Relaxed structures from a DFT study of S substituting for Ti at the metastable form of the coincidence interface of C54 TiSi2(001) with N-terminated TiN(111)

They can include metastable forms and reference structures, such as a clean host or a free molecule. Learned potentials proposed many of the starting structures, and made any amorphous part.

A periodic cell (N76Si80Ti97), relaxed in r2SCAN with the first 59 atoms held:
253
Lattice="11.873 4.1324 0 2.3153 12.3972 0 0.2345 0.0124 21.0248" pbc="T T T"
Ti 6.356 7.856 17.347
Ti 3.435 8.077 17.347
Ti 5.11 10.427 17.323
Ti 6.681 12.847 17.29
Ti 1.513 0.639 17.364
Ti 5.979 2.877 17.383
Ti 3.102 3.053 17.412
Ti 10.534 5.026 17.408
Ti 7.616 5.262 17.356
Ti 4.733 5.464 17.391
Ti 12.098 7.407 17.391
Ti 9.21 7.651 17.359
Ti 10.799 10.035 17.421
Ti 7.928 10.238 17.39
Ti 2.23 10.663 17.45
Ti 9.538 12.677 17.424
Ti 11.206 15.053 17.409
Ti 1.791 5.681 17.458
Ti 12.423 12.433 17.457
N 4.486 2.087 18.432
N 7.726 6.929 18.438
N 1.609 2.26 18.488
N 6.113 4.529 18.548
N 10.602 6.675 18.456
N 1.984 7.333 18.47
N 6.452 9.472 18.51
N 5.291 12.108 18.544
N 3.703 9.65 18.623
N 10.833 11.763 18.592
N 7.948 11.984 18.611
N 9.711 14.342 18.601
N 14.264 16.41 18.648
N 9.004 4.4 18.669
N 12.093 9.033 18.698
N 9.258 9.31 18.657
N 12.606 14.183 18.709
N 4.814 7.095 19.03
N 3.217 4.712 19.062
Si 6.618 12.36 19.894
Si 4.128 8.533 19.989
Ti 9.077 11.016 20.009
Ti 4.155 11.219 19.973
Si 8.97 5.514 20.142
Si 1.839 1.852 20.22
Ti 4.311 2.91 20.194
Si 4.253 5.746 20.193
Ti 6.744 7.011 20.166
Ti 11.431 7.12 20.215
Si 9.136 8.355 20.225
Si 6.536 9.832 20.239
Si 9.004 14.188 20.235
Ti 11.276 15.274 20.156
Si 6.627 4.293 20.251
Si 11.645 4.557 20.297
Si 11.561 9.672 20.328
Si 11.361 12.067 20.288
Si 13.204 13.62 20.29
Si 1.997 4.238 20.426
Ti 1.834 7.019 20.368
Ti 2.779 9.035 1.207
Ti 7.571 9.038 1.248
Si 7.541 11.779 1.213
Ti 5.229 13.223 1.182
Ti 9.969 4.922 1.294
Ti 5.216 4.96 1.303
Si 5.183 7.674 1.306
Si 5.193 10.542 1.27
Si 2.751 11.747 1.282
Ti 9.921 13.168 1.25
Si 0.538 2.246 1.42
Si 5.258 2.219 1.389
Si 7.544 3.513 1.366
Si 2.876 3.562 1.406
Si 2.902 6.305 1.383
Si 7.666 6.338 1.368
Si 9.935 7.626 1.403
Si 9.963 10.412 1.354
Si 12.324 14.646 1.353
Ti 12.382 9.063 1.46
Si 12.266 11.733 1.514
Ti 0.449 0.773 3.448
Si 2.865 2.146 3.443
Ti 5.192 9.078 3.39
Si 2.842 10.442 3.435
Si 7.614 10.46 3.385
Si 5.122 11.816 3.365
Ti 7.553 13.163 3.431
Si 5.194 3.535 3.478
Si 9.923 3.538 3.502
Ti 2.838 4.935 3.514
Ti 7.595 4.918 3.493
Si 5.267 6.343 3.471
Si 9.997 6.305 3.502
Si 12.289 7.641 3.528
Si 2.782 7.688 3.457
Si 7.583 7.654 3.456
Ti 9.967 9.051 3.509
Si 9.886 11.787 3.471
Ti 12.297 13.21 3.505
Si 9.964 14.568 3.466
Si 12.363 10.451 3.577
Si 6.41 8.351 5.515
Si 3.952 9.681 5.529
Ti 6.348 11.131 5.493
Si 4.016 12.515 5.515
Si 4.033 1.486 5.563
Ti 6.401 2.841 5.618
Ti 1.664 2.872 5.592
Si 4.064 4.243 5.629
Si 8.806 4.209 5.622
Ti 4.006 6.995 5.61
Si 1.667 8.366 5.64
Si 8.707 9.77 5.566
Ti 13.493 15.219 5.636
Si 6.357 5.512 5.651
Si 1.616 5.556 5.667
Si 11.155 5.571 5.663
Ti 8.772 6.96 5.661
Si 11.149 8.382 5.684
Ti 11.096 11.118 5.655
Si 8.749 12.575 5.677
Si 11.048 13.812 5.657
Si 6.337 9.696 7.543
Si 1.635 1.46 7.58
Ti 4.019 11.072 7.607
Si 6.304 12.502 7.629
Ti 4.013 2.822 7.75
Si 3.923 5.559 7.705
Ti 6.345 6.982 7.691
Si 8.484 8.448 7.677
Si 11.293 4.197 7.812
Si 8.779 5.449 7.83
Ti 1.641 6.931 7.761
Ti 11.117 6.995 7.816
Si 4.091 8.337 7.831
Si 11.336 9.701 7.781
Ti 8.651 11.078 7.78
Si 11.048 12.5 7.841
Si 13.364 13.795 7.824
Ti 11.154 15.219 7.776
Si 1.628 4.185 7.915
Si 6.444 4.185 7.881
Si 8.724 13.945 7.922
Si 8.015 6.896 9.541
Si 9.662 9.315 9.461
Si 3.16 9.708 9.524
Si 5.742 10.853 9.611
Si 5.629 8.025 9.818
Ti 3.758 12.822 9.807
Si 9.587 11.87 9.941
Ti 7.076 13.113 9.945
Ti 10.388 5.03 10.028
Ti 5.044 5.339 9.978
Ti 12.475 12.543 10.013
Si 3.176 3.095 10.103
Si 1.777 5.773 10.104
Si 12.086 7.422 10.149
Si 11.052 15.064 10.289
N 6.197 9.475 10.742
N 1.659 2.425 10.927
N 3.172 4.748 10.925
N 5.331 12.113 10.939
N 11.852 4.128 11.132
N 4.894 7.082 11.112
N 12.355 9.004 11.057
N 10.908 11.753 11.119
N 8.226 11.985 11.148
N 4.408 2.241 11.201
N 8.987 4.229 11.212
N 10.751 6.716 11.183
N 7.788 6.93 11.24
N 1.894 7.248 11.173
N 9.404 9.289 11.188
N 3.487 9.692 11.228
N 12.438 14.145 11.206
N 6.11 4.539 11.298
N 9.767 14.378 11.286
Ti 7.88 8.611 12.325
Ti 6.611 11.208 12.321
Ti 3.685 11.41 12.317
Ti 3.005 1.323 12.381
Ti 7.478 3.659 12.433
Ti 9.164 5.977 12.379
Ti 6.279 6.203 12.433
Ti 3.327 6.443 12.369
Ti 10.717 8.354 12.403
Ti 4.914 8.786 12.367
Ti 2.033 8.995 12.387
Ti 12.255 10.751 12.418
Ti 9.451 10.998 12.423
Ti 8.232 13.669 12.384
Ti 12.758 15.731 12.416
Ti 4.64 3.784 12.458
Ti 1.757 4.034 12.514
Ti 12.029 5.722 12.46
Ti 11.036 13.367 12.508
N 1.514 0.66 13.642
N 3.112 3.055 13.65
N 10.526 5.031 13.649
N 4.719 5.483 13.64
N 12.123 7.431 13.648
N 9.223 7.657 13.618
N 6.34 7.877 13.599
N 3.441 8.062 13.625
N 7.948 10.244 13.605
N 5.082 10.457 13.568
N 2.219 10.66 13.641
N 6.708 12.86 13.596
N 6.004 2.884 13.674
N 7.645 5.266 13.668
N 1.838 5.684 13.65
N 10.825 10.024 13.676
N 12.441 12.4 13.674
N 9.563 12.651 13.687
N 11.222 15.04 13.7
Ti 6.453 9.507 14.845
Ti 8.064 11.906 14.842
Ti 5.184 12.113 14.822
Ti 4.481 2.158 14.877
Ti 1.621 2.352 14.891
Ti 9.022 4.314 14.9
Ti 6.106 4.536 14.933
Ti 3.233 4.753 14.93
Ti 10.629 6.71 14.894
Ti 7.718 6.921 14.85
Ti 4.845 7.124 14.873
Ti 1.959 7.306 14.911
Ti 12.228 9.079 14.92
Ti 9.335 9.325 14.87
Ti 3.583 9.724 14.863
Ti 12.586 14.068 14.942
Ti 9.692 14.325 14.903
Ti 14.211 16.465 14.901
Ti 10.959 11.692 14.96
N 2.993 1.403 16.103
N 7.512 3.582 16.144
N 12.004 5.739 16.132
N 9.128 5.978 16.137
N 6.212 6.188 16.136
N 10.718 8.388 16.141
N 7.825 8.587 16.104
N 4.963 8.777 16.091
N 6.575 11.172 16.067
N 3.708 11.373 16.134
N 8.187 13.595 16.107
N 4.599 3.811 16.156
N 1.734 4.017 16.162
N 3.337 6.393 16.173
N 2.078 8.995 16.163
N 12.327 10.751 16.195
N 9.427 10.986 16.169
N 11.061 13.377 16.176
N 12.717 15.742 16.166

A periodic cell (N76SSi80Ti96), relaxed in r2SCAN with the first 59 atoms held:
253
Lattice="11.873 4.1324 0 2.3153 12.3972 0 0.2345 0.0124 21.0248" pbc="T T T"
Ti 6.356 7.856 17.347
Ti 3.435 8.077 17.347
Ti 5.11 10.427 17.323
Ti 6.681 12.847 17.29
Ti 1.513 0.639 17.364
Ti 5.979 2.877 17.383
Ti 3.102 3.053 17.412
Ti 10.534 5.026 17.408
Ti 7.616 5.262 17.356
Ti 4.733 5.464 17.391
Ti 12.098 7.407 17.391
Ti 9.21 7.651 17.359
Ti 10.799 10.035 17.421
Ti 7.928 10.238 17.39
Ti 2.23 10.663 17.45
Ti 9.538 12.677 17.424
Ti 11.206 15.053 17.409
Ti 1.791 5.681 17.458
Ti 12.423 12.433 17.457
N 4.486 2.087 18.432
N 7.726 6.929 18.438
N 1.609 2.26 18.488
N 6.113 4.529 18.548
N 10.602 6.675 18.456
N 1.984 7.333 18.47
N 6.452 9.472 18.51
N 5.291 12.108 18.544
N 3.703 9.65 18.623
N 10.833 11.763 18.592
N 7.948 11.984 18.611
N 9.711 14.342 18.601
N 14.264 16.41 18.648
N 9.004 4.4 18.669
N 12.093 9.033 18.698
N 9.258 9.31 18.657
N 12.606 14.183 18.709
N 4.814 7.095 19.03
N 3.217 4.712 19.062
Si 6.618 12.36 19.894
Si 4.128 8.533 19.989
Ti 9.077 11.016 20.009
Ti 4.155 11.219 19.973
Si 8.97 5.514 20.142
Si 1.839 1.852 20.22
Ti 4.311 2.91 20.194
Si 4.253 5.746 20.193
Ti 6.744 7.011 20.166
Ti 11.431 7.12 20.215
Si 9.136 8.355 20.225
Si 6.536 9.832 20.239
Si 9.004 14.188 20.235
Ti 11.276 15.274 20.156
Si 6.627 4.293 20.251
Si 11.645 4.557 20.297
Si 11.561 9.672 20.328
Si 11.361 12.067 20.288
Si 13.204 13.62 20.29
Si 1.997 4.238 20.426
Ti 1.834 7.019 20.368
Ti 2.804 9.077 1.199
Ti 7.593 9.075 1.244
Si 7.563 11.816 1.206
Ti 9.952 13.206 1.24
Ti 5.255 13.258 1.187
Ti 5.24 5.001 1.293
Ti 9.997 4.963 1.294
Si 5.206 7.72 1.303
Si 9.984 10.441 1.346
Si 5.216 10.579 1.271
Si 2.781 11.788 1.288
Si 12.354 14.683 1.344
Si 0.563 2.277 1.42
Si 5.28 2.255 1.375
Si 2.899 3.594 1.4
Si 7.574 3.556 1.358
Si 2.93 6.356 1.371
Si 7.696 6.381 1.365
Si 9.96 7.669 1.406
Ti 12.411 9.098 1.451
Si 12.291 11.774 1.513
Si 5.255 3.583 3.44
Si 5.307 6.389 3.444
Ti 5.231 9.123 3.399
Si 2.883 10.482 3.433
Si 7.649 10.508 3.368
Si 9.949 11.84 3.449
Si 5.177 11.857 3.367
Ti 7.593 13.21 3.413
Si 10.021 14.605 3.443
Ti 0.502 0.812 3.457
Si 2.919 2.202 3.451
Si 9.972 3.581 3.493
Ti 2.885 4.992 3.483
Ti 7.651 4.965 3.486
Si 10.071 6.363 3.5
Si 2.805 7.743 3.457
Si 7.635 7.71 3.46
Si 12.372 7.688 3.531
Ti 10.039 9.102 3.517
Ti 12.358 13.258 3.501
Si 12.418 10.497 3.567
Si 6.471 8.447 5.524
Si 4.007 9.775 5.535
Si 8.749 9.841 5.524
Ti 6.427 11.214 5.505
Si 4.1 12.58 5.515
Si 4.093 1.517 5.575
Ti 6.471 2.922 5.557
Ti 1.753 2.979 5.641
Si 4.136 4.281 5.551
Si 8.884 4.287 5.62
Si 6.411 5.611 5.619
Ti 8.839 7.031 5.641
Ti 4.097 7.087 5.568
Ti 11.118 11.196 5.636
Si 8.829 12.624 5.608
Si 11.133 13.905 5.64
Ti 13.553 15.291 5.626
Si 11.21 5.62 5.666
Si 1.737 5.778 5.65
Si 1.714 8.37 5.718
Si 11.315 8.46 5.67
Si 1.813 1.42 7.601
Si 4.065 5.606 7.551
Si 8.462 8.526 7.597
Si 6.378 9.814 7.582
Ti 4.099 11.172 7.63
Ti 4.088 2.954 7.716
Ti 6.378 7.053 7.68
Si 11.013 9.63 7.746
Si 6.475 4.314 7.834
Si 11.344 4.26 7.81
Si 8.792 5.55 7.828
Ti 11.167 7.02 7.818
Si 4.191 8.456 7.779
Ti 8.764 11.111 7.774
Si 6.478 12.557 7.768
Si 10.848 12.757 7.835
Si 8.696 13.988 7.76
Si 13.397 13.98 7.811
Ti 11.109 15.326 7.797
Si 1.688 3.816 8.054
S 12.925 10.62 8.423
Si 8.065 7.01 9.54
Si 9.504 9.281 9.529
Si 3.214 9.746 9.491
Si 5.806 11.001 9.696
Si 5.658 8.082 9.823
Ti 4.964 5.431 9.889
Ti 3.705 12.826 9.88
Ti 10.382 5.039 10.021
Si 9.434 11.85 10.041
Ti 12.423 12.536 9.956
Ti 5.999 2.839 10.061
Si 3.197 3.061 10.091
Si 12.047 7.365 10.169
Si 1.74 5.655 10.283
Si 11.166 15.08 10.283
N 6.218 9.517 10.76
N 1.654 2.397 10.936
N 3.15 4.73 10.916
N 4.892 7.117 11.098
N 1.874 7.202 11.109
N 12.308 8.945 11.092
N 10.865 11.739 11.1
N 5.198 12.059 11.066
N 4.42 2.214 11.17
N 11.824 4.111 11.154
N 8.987 4.221 11.238
N 6.106 4.492 11.178
N 10.731 6.698 11.229
N 7.787 6.927 11.235
N 3.465 9.679 11.211
N 8.162 11.924 11.238
N 12.435 14.13 11.192
N 9.739 14.359 11.182
N 9.391 9.283 11.254
Ti 2.006 8.961 12.348
Ti 6.598 11.196 12.317
Ti 3.644 11.371 12.347
Ti 3.043 1.334 12.36
Ti 7.468 3.646 12.447
Ti 9.147 5.961 12.383
Ti 6.258 6.149 12.376
Ti 3.343 6.431 12.388
Ti 10.712 8.337 12.441
Ti 7.859 8.584 12.365
Ti 4.906 8.79 12.365
Ti 12.231 10.765 12.432
Ti 8.162 13.588 12.363
Ti 12.755 15.726 12.433
Ti 4.606 3.829 12.486
Ti 1.753 3.998 12.545
Ti 12.018 5.7 12.488
Ti 9.47 10.951 12.481
Ti 10.982 13.373 12.484
N 1.521 0.647 13.631
N 4.721 5.482 13.643
N 1.833 5.677 13.649
N 9.213 7.637 13.636
N 6.329 7.854 13.593
N 3.423 8.058 13.615
N 7.932 10.232 13.62
N 5.066 10.438 13.58
N 6.689 12.84 13.612
N 5.987 2.857 13.654
N 3.113 3.038 13.659
N 10.515 5.017 13.659
N 7.635 5.259 13.667
N 12.121 7.414 13.671
N 10.828 10.006 13.7
N 2.195 10.632 13.651
N 12.416 12.397 13.656
N 9.547 12.644 13.688
N 11.194 15.033 13.694
Ti 4.838 7.106 14.85
Ti 8.059 11.902 14.841
Ti 5.169 12.092 14.822
Ti 4.481 2.153 14.871
Ti 1.621 2.342 14.904
Ti 9.017 4.294 14.897
Ti 6.101 4.53 14.924
Ti 3.234 4.74 14.923
Ti 10.627 6.694 14.904
Ti 7.704 6.909 14.855
Ti 1.952 7.3 14.922
Ti 12.219 9.082 14.924
Ti 9.328 9.311 14.887
Ti 6.445 9.507 14.865
Ti 3.569 9.712 14.866
Ti 12.578 14.052 14.92
Ti 9.688 14.313 14.924
Ti 14.196 16.454 14.924
Ti 10.955 11.682 14.96
N 2.993 1.397 16.103
N 7.505 3.581 16.143
N 12.004 5.731 16.139
N 9.121 5.969 16.136
N 6.205 6.183 16.136
N 10.717 8.38 16.149
N 7.82 8.576 16.105
N 4.957 8.765 16.09
N 6.572 11.168 16.07
N 3.706 11.366 16.137
N 8.183 13.592 16.109
N 4.599 3.807 16.155
N 1.734 4.014 16.165
N 3.333 6.389 16.17
N 2.07 8.99 16.162
N 12.326 10.748 16.198
N 9.424 10.985 16.173
N 11.059 13.374 16.177
N 12.709 15.732 16.168

A periodic cell (N76SSi80Ti96), relaxed in r2SCAN with the first 59 atoms held:
253
Lattice="11.873 4.1324 0 2.3153 12.3972 0 0.2345 0.0124 21.0248" pbc="T T T"
Ti 6.356 7.856 17.347
Ti 3.435 8.077 17.347
Ti 5.11 10.427 17.323
Ti 6.681 12.847 17.29
Ti 1.513 0.639 17.364
Ti 5.979 2.877 17.383
Ti 3.102 3.053 17.412
Ti 10.534 5.026 17.408
Ti 7.616 5.262 17.356
Ti 4.733 5.464 17.391
Ti 12.098 7.407 17.391
Ti 9.21 7.651 17.359
Ti 10.799 10.035 17.421
Ti 7.928 10.238 17.39
Ti 2.23 10.663 17.45
Ti 9.538 12.677 17.424
Ti 11.206 15.053 17.409
Ti 1.791 5.681 17.458
Ti 12.423 12.433 17.457
N 4.486 2.087 18.432
N 7.726 6.929 18.438
N 1.609 2.26 18.488
N 6.113 4.529 18.548
N 10.602 6.675 18.456
N 1.984 7.333 18.47
N 6.452 9.472 18.51
N 5.291 12.108 18.544
N 3.703 9.65 18.623
N 10.833 11.763 18.592
N 7.948 11.984 18.611
N 9.711 14.342 18.601
N 14.264 16.41 18.648
N 9.004 4.4 18.669
N 12.093 9.033 18.698
N 9.258 9.31 18.657
N 12.606 14.183 18.709
N 4.814 7.095 19.03
N 3.217 4.712 19.062
Si 6.618 12.36 19.894
Si 4.128 8.533 19.989
Ti 9.077 11.016 20.009
Ti 4.155 11.219 19.973
Si 8.97 5.514 20.142
Si 1.839 1.852 20.22
Ti 4.311 2.91 20.194
Si 4.253 5.746 20.193
Ti 6.744 7.011 20.166
Ti 11.431 7.12 20.215
Si 9.136 8.355 20.225
Si 6.536 9.832 20.239
Si 9.004 14.188 20.235
Ti 11.276 15.274 20.156
Si 6.627 4.293 20.251
Si 11.645 4.557 20.297
Si 11.561 9.672 20.328
Si 11.361 12.067 20.288
Si 13.204 13.62 20.29
Si 1.997 4.238 20.426
Ti 1.834 7.019 20.368
Ti 2.794 9.061 1.201
Ti 7.585 9.064 1.248
Si 7.551 11.798 1.216
Ti 5.245 13.242 1.185
Ti 9.937 13.192 1.24
Ti 5.23 4.986 1.291
Ti 9.983 4.951 1.288
Si 5.197 7.706 1.302
Si 9.973 10.423 1.344
Si 5.214 10.569 1.278
Si 2.773 11.775 1.286
Si 12.342 14.678 1.331
Si 5.271 2.242 1.379
Si 0.551 2.262 1.422
Si 7.558 3.548 1.35
Si 2.889 3.579 1.401
Si 2.916 6.322 1.364
Si 7.68 6.367 1.366
Si 9.947 7.653 1.405
Ti 12.397 9.078 1.453
Si 12.276 11.744 1.495
Si 2.887 2.176 3.443
Si 5.282 6.372 3.444
Si 2.821 7.717 3.427
Ti 5.21 9.108 3.399
Si 2.875 10.471 3.432
Si 7.621 10.489 3.397
Si 5.146 11.841 3.383
Si 9.908 11.815 3.443
Ti 7.569 13.197 3.423
Si 9.976 14.599 3.432
Ti 0.474 0.799 3.457
Si 5.207 3.571 3.45
Si 9.938 3.569 3.478
Ti 7.618 4.946 3.486
Ti 2.855 4.968 3.495
Si 10.023 6.337 3.499
Si 7.598 7.689 3.461
Si 12.315 7.663 3.532
Ti 9.986 9.082 3.508
Si 12.397 10.47 3.548
Ti 12.32 13.24 3.454
Si 6.445 8.419 5.529
Ti 6.376 11.183 5.54
Si 4.064 12.588 5.54
Si 4.048 1.524 5.569
Ti 1.71 2.91 5.606
Ti 6.43 2.907 5.56
Si 4.103 4.297 5.584
Si 8.849 4.255 5.621
Si 6.373 5.59 5.615
Ti 4.047 7.043 5.566
Ti 8.798 7 5.65
Si 1.647 8.352 5.562
Si 3.997 9.741 5.551
Si 8.728 9.8 5.58
Ti 11.126 11.146 5.593
Si 8.76 12.581 5.611
Si 11.133 13.922 5.566
Ti 13.531 15.302 5.594
Si 1.638 5.588 5.659
Si 11.191 5.635 5.665
Si 11.18 8.42 5.673
Si 10.685 12.627 7.536
Si 1.741 1.525 7.643
Si 3.92 5.614 7.646
Si 1.902 9.695 7.573
Si 6.387 9.736 7.602
Ti 4.078 11.165 7.633
Ti 4.046 2.936 7.721
Ti 6.366 7.034 7.683
Si 8.535 8.466 7.667
Si 6.488 4.273 7.846
Si 11.324 4.284 7.794
Si 8.813 5.49 7.818
Ti 1.669 7.015 7.768
Ti 11.138 7.069 7.827
Si 11.353 9.762 7.75
Ti 8.68 11.109 7.812
Si 6.422 12.594 7.771
Si 8.675 14.018 7.778
Ti 11.17 15.241 7.796
Si 1.646 4.229 7.896
Si 4.054 8.277 7.88
S 12.281 13.003 8.957
Si 7.997 6.901 9.537
Si 9.742 9.236 9.469
Si 3.523 9.871 9.57
Si 5.934 11.022 9.694
Si 5.633 8.119 9.819
Ti 4.994 5.455 9.901
Ti 3.765 12.862 9.878
Ti 10.413 5.043 10.044
Ti 6.045 2.838 10.077
Si 3.201 3.103 10.086
Si 9.489 11.754 10.11
Si 1.784 5.821 10.157
Si 12.076 7.447 10.156
Si 11.256 15.058 10.353
N 6.251 9.514 10.804
N 1.665 2.437 10.926
N 3.179 4.756 10.922
N 4.443 2.223 11.149
N 4.916 7.126 11.117
N 12.351 9.014 11.069
N 5.231 12.071 11.071
N 11.858 4.136 11.156
N 6.133 4.49 11.187
N 10.757 6.72 11.199
N 7.801 6.914 11.233
N 9.401 9.277 11.197
N 3.471 9.69 11.248
N 10.822 11.704 11.241
N 8.158 11.904 11.243
N 9.774 14.354 11.178
N 9.019 4.236 11.255
N 1.92 7.209 11.251
N 12.451 14.188 11.348
Ti 7.869 8.595 12.322
Ti 1.963 8.968 12.286
Ti 6.596 11.196 12.334
Ti 3.068 1.361 12.35
Ti 9.17 5.979 12.393
Ti 6.277 6.149 12.386
Ti 3.374 6.42 12.388
Ti 10.721 8.357 12.423
Ti 4.924 8.782 12.401
Ti 12.226 10.776 12.374
Ti 3.661 11.41 12.355
Ti 8.178 13.579 12.363
Ti 7.498 3.644 12.461
Ti 4.62 3.833 12.48
Ti 1.765 4.035 12.513
Ti 12.046 5.742 12.475
Ti 9.429 10.924 12.525
Ti 11.001 13.353 12.459
Ti 12.786 15.794 12.483
N 1.534 0.666 13.631
N 3.12 3.054 13.647
N 9.222 7.649 13.633
N 6.343 7.854 13.598
N 3.425 8.062 13.608
N 7.914 10.219 13.634
N 5.064 10.443 13.593
N 2.204 10.637 13.65
N 12.425 12.398 13.649
N 6.691 12.847 13.614
N 6.001 2.858 13.651
N 10.529 5.051 13.677
N 7.651 5.265 13.671
N 4.739 5.477 13.653
N 1.844 5.679 13.651
N 12.134 7.437 13.663
N 10.843 10.012 13.688
N 9.551 12.645 13.696
N 11.2 15.045 13.716
Ti 5.171 12.098 14.825
Ti 4.489 2.156 14.866
Ti 1.632 2.35 14.891
Ti 9.021 4.311 14.915
Ti 6.11 4.531 14.925
Ti 3.244 4.739 14.922
Ti 10.637 6.7 14.898
Ti 7.708 6.918 14.854
Ti 4.838 7.105 14.86
Ti 1.964 7.303 14.91
Ti 12.222 9.085 14.926
Ti 9.331 9.313 14.89
Ti 6.455 9.51 14.865
Ti 3.565 9.713 14.867
Ti 8.055 11.904 14.855
Ti 12.577 14.064 14.917
Ti 9.689 14.317 14.935
Ti 14.204 16.463 14.926
Ti 10.955 11.686 14.954
N 2.997 1.402 16.101
N 7.51 3.582 16.145
N 12.011 5.74 16.139
N 9.127 5.979 16.138
N 6.211 6.183 16.137
N 10.722 8.385 16.149
N 7.82 8.577 16.109
N 4.957 8.766 16.092
N 6.57 11.168 16.075
N 3.709 11.369 16.138
N 8.184 13.593 16.11
N 4.604 3.806 16.155
N 1.738 4.017 16.162
N 3.334 6.389 16.17
N 2.069 8.993 16.162
N 12.328 10.751 16.195
N 9.425 10.985 16.175
N 11.062 13.374 16.177
N 12.714 15.738 16.171
